Relaxed structures: Si0.1875Ge0.8125/Si0.90625Sn0.09375 on Si0.5Ge0.5(001)

Each layer is strained to the substrate's lattice, and an alloy is one quasirandom cell.

A superlattice of the two layers (Ge39Si54Sn3), relaxed in r2SCAN:
96
Lattice="7.8362 0 0 0 7.8362 0 0 0 33.5304" pbc="T T T"
Ge 3.95 0.005 0.681
Ge 3.93 3.917 0.661
Ge 7.821 3.928 0.668
Ge 7.802 7.83 0.688
Ge 1.955 0.025 2.111
Ge 1.955 3.896 2.099
Ge 5.878 3.947 2.122
Si 5.879 7.812 2.112
Ge 5.886 1.932 3.497
Si 1.947 1.967 3.515
Ge 1.952 5.872 3.521
Si 5.882 5.906 3.5
Ge 0.019 1.961 4.948
Ge 3.895 1.962 4.9
Ge 3.951 5.878 4.907
Ge 7.801 5.878 4.948
Si 0 0.002 6.333
Ge 3.916 0.003 6.336
Ge 3.948 3.918 6.355
Si 7.807 3.919 6.351
Ge 5.906 0.006 7.741
Ge 1.93 3.922 7.745
Si 5.906 3.914 7.742
Ge 1.928 7.833 7.743
Ge 1.949 1.954 9.19
Ge 5.888 1.987 9.16
Ge 5.888 5.85 9.158
Ge 1.949 5.882 9.189
Ge 3.931 1.957 10.609
Ge 7.824 1.957 10.63
Ge 3.922 5.877 10.607
Ge 7.833 5.876 10.628
Ge 3.915 3.917 12.047
Ge 0.004 3.917 12.062
Ge 3.951 7.833 12.065
Ge 7.804 7.834 12.078
Ge 1.962 0.025 13.491
Ge 1.962 3.889 13.504
Ge 5.875 3.945 13.487
Si 5.875 7.808 13.494
Ge 5.876 1.935 14.87
Si 1.961 1.954 14.911
Ge 1.96 5.878 14.912
Si 5.878 5.897 14.876
Ge 0.012 1.955 16.31
Ge 3.907 1.955 16.311
Ge 3.959 5.876 16.311
Ge 7.797 5.876 16.317
Si 7.819 0.001 17.703
Si 3.931 3.915 17.704
Si 7.825 3.912 17.711
Si 3.937 7.833 17.695
Si 1.965 3.915 19.031
Si 1.965 7.832 18.989
Si 5.873 -0.001 19.07
Si 5.873 3.911 19.07
Si 1.961 5.901 20.334
Si 1.973 1.926 20.351
Si 5.866 1.955 20.423
Si 5.875 5.872 20.427
Si 0.031 1.931 21.702
Si 0.052 5.891 21.719
Si 3.866 5.89 21.728
Si 3.889 1.932 21.761
Si 0.143 3.897 22.99
Si 3.772 3.927 23.041
Si 0.031 0.006 23.093
Si 3.893 7.81 23.141
Sn 5.898 3.997 24.414
Si 5.905 7.761 24.414
Si 1.937 0.016 24.52
Si 1.931 3.894 24.511
Si 1.845 5.875 25.817
Si 1.949 1.955 25.939
Si 6.01 6.002 25.92
Sn 5.867 1.851 26.053
Si 0.04 5.907 27.332
Sn 3.898 5.9 27.328
Si 0.14 1.95 27.447
Si 3.763 1.944 27.459
Si 0.029 3.945 28.724
Si 3.888 3.834 28.828
Si 0.058 7.826 28.761
Si 3.864 0.091 28.867
Si 5.898 0.022 30.092
Si 5.897 3.902 30.089
Si 1.937 3.93 30.156
Si 1.937 7.833 30.198
Si 5.876 5.88 31.431
Si 1.93 1.967 31.511
Si 5.906 1.962 31.461
Si 1.957 5.875 31.511
Si 3.935 1.96 32.799
Si 7.818 1.96 32.844
Si 3.932 5.881 32.812
Si 7.819 5.881 32.809
